Relaxed structures: P63/mmc Sr(10-11) on Pm-3m MgPd(110)

2 cells of Sr(10-11) on 5 of MgPd(110), with [1-210] along [1-10]; the film is strained by +3.9% and −1.9% in the plane and −1.0% along its normal. The learned potential PET-MAD placed the film on the substrate, for up to three pairs of terminations. DFT then relaxed up to 6 Å on each side of the interface, with the rest of the substrate held and the rest of the film rigid, and the same atoms of each slab alone.

The interface (Mg30Pd30Sr16), relaxed in r2SCAN+rVV10:
76
Lattice="0 4.4437 0 -15.711 0 0 0 0 38.4" pbc="T T F"
Mg -12.569 2.223 7.183
Mg -9.427 2.223 7.183
Mg -6.285 2.223 7.183
Mg -3.143 2.223 7.183
Mg 0 2.223 7.183
Pd -14.14 0.001 7.412
Pd -10.997 0.001 7.412
Pd -7.855 0.001 7.412
Pd -4.713 0.001 7.412
Pd -1.571 0.001 7.412
Pd -14.14 2.221 9.473
Pd -10.997 2.221 9.473
Pd -7.855 2.221 9.473
Pd -4.713 2.221 9.473
Pd -1.571 2.221 9.473
Mg -12.569 4.442 9.508
Mg -9.427 4.442 9.508
Mg -6.284 4.442 9.508
Mg -3.142 4.442 9.508
Mg 0 4.442 9.508
Pd -14.14 0 11.692
Pd -10.998 0 11.692
Pd -7.856 0 11.692
Pd -4.713 0 11.692
Pd -1.571 0 11.692
Mg -12.569 2.222 11.692
Mg -9.427 2.222 11.692
Mg -6.284 2.222 11.692
Mg -3.142 2.222 11.692
Mg 0 2.222 11.692
Mg -12.567 0.001 13.887
Mg -9.417 0.001 13.901
Mg -6.279 0.001 13.912
Mg -3.147 0 13.912
Mg -0.009 0 13.901
Pd -14.137 2.22 13.908
Pd -10.998 2.22 13.906
Pd -7.856 2.224 13.9
Pd -4.712 2.225 13.889
Pd -1.571 2.223 13.901
Pd -14.13 0.01 16.067
Pd -11.004 0.015 16.07
Pd -7.854 0.002 16.118
Mg -15.69 2.222 16.13
Mg -9.448 2.234 16.131
Mg -6.277 2.219 16.084
Mg -3.146 2.215 16.09
Pd -4.71 4.438 16.142
Pd -1.573 4.439 16.117
Mg -12.566 2.248 16.154
Pd -7.811 2.215 18.234
Pd -4.714 2.183 18.238
Pd -1.61 2.188 18.243
Mg -9.465 0.032 18.318
Mg -12.566 0.107 18.26
Mg -15.672 4.431 18.302
Pd -14.14 2.27 18.426
Pd -10.997 2.296 18.422
Mg -6.298 4.411 18.457
Mg -3.124 4.395 18.468
Sr -0.643 2.025 20.987
Sr -8.704 2.26 20.984
Sr -4.711 1.887 21.154
Sr -12.584 3.099 21.169
Sr -2.526 3.885 24.228
Sr -10.451 0.971 24.299
Sr -6.756 3.641 24.61
Sr -14.58 1.357 24.723
Sr -4.252 1.352 27.436
Sr -12.107 3.574 27.436
Sr -8.499 1.375 28.057
Sr -0.643 3.596 28.057
Sr -13.805 1.358 30.656
Sr -5.949 3.58 30.656
Sr -2.33 1.373 31.243
Sr -10.185 3.594 31.243

The strained slab of P63/mmc Sr(10-11) alone (Sr16), relaxed in r2SCAN+rVV10:
16
Lattice="0 4.4437 0 -15.711 0 0 0 0 24" pbc="T T F"
Sr -0.894 1.36 6.89
Sr -8.75 3.582 6.89
Sr -5.122 1.358 7.448
Sr -12.978 3.58 7.448
Sr -10.445 1.36 10.049
Sr -2.59 3.582 10.049
Sr -14.697 1.365 10.656
Sr -6.841 3.587 10.656
Sr -4.264 1.365 13.302
Sr -12.119 3.587 13.302
Sr -8.511 1.388 13.923
Sr -0.655 3.61 13.923
Sr -13.816 1.371 16.523
Sr -5.961 3.593 16.523
Sr -2.341 1.386 17.109
Sr -10.197 3.608 17.109
